Relaxed surfaces of WZnGa2 (I4/mmm)

Miller indices refer to the conventional cell with roughly a = 3.7 Å, c = 8.3 Å. A slab's termination, or an adsorbate's site, needn't be the most stable one. Unless it was free, the lattice is the bulk crystal's, which may come from another functional.

A (112) slab (8 Ga, 4 W and 4 Zn atoms), relaxed in RPBE:
16
Lattice="5.0127 0 0 0 5.3872 0 0 0 21.555" pbc="T T F"
Zn 0.099 2.694 7.035
Ga 2.518 1.281 7.332
Ga 2.518 4.106 7.332
W 4.979 0 7.559
W 3.57 2.694 9.536
Ga 1.033 1.361 9.624
Ga 1.033 4.026 9.624
Zn 3.465 0 9.718
Zn 2.218 2.694 11.837
Ga 4.651 1.332 11.931
Ga 4.651 4.055 11.931
W 2.113 0 12.019
W 0.704 2.694 13.996
Ga 3.165 1.413 14.223
Ga 3.165 3.974 14.223
Zn 0.571 0 14.52

A (112) slab with H added as an adsorbate (16 Ga, 1 H, 8 W and 8 Zn atoms), relaxed in RPBE with the first 16 atoms held:
33
Lattice="5.0127 5.3872 0 -5.0127 5.3872 0 0 0 21.555" pbc="T T F"
Zn 0.099 2.694 5.785
Zn 0.099 8.081 5.785
Ga -2.494 4.106 6.082
Ga 2.518 4.106 6.082
Ga -2.494 6.668 6.082
Ga 2.518 6.668 6.082
W -0.033 5.387 6.309
W 4.979 5.387 6.309
W -1.443 2.694 8.286
W -1.443 8.081 8.286
Ga 1.033 1.361 8.374
Ga 1.033 4.026 8.374
Ga 1.033 6.748 8.374
Ga 1.033 9.413 8.374
Zn -1.547 5.387 8.468
Zn 3.465 5.387 8.468
Zn 2.23 2.694 10.582
Zn 2.241 8.081 10.595
Ga -0.346 1.339 10.681
Ga -0.346 4.048 10.681
Ga -0.361 6.705 10.695
Ga -0.361 9.457 10.695
W -2.904 5.378 10.77
W 2.109 5.397 10.77
W 0.727 2.694 12.744
W 0.756 8.081 12.803
Ga 3.181 3.975 12.949
Ga -1.831 6.799 12.949
Ga -1.81 3.974 12.976
Ga 3.203 6.8 12.976
Zn -4.423 5.374 13.313
Zn 0.59 5.4 13.313
H 0.803 8.081 14.543
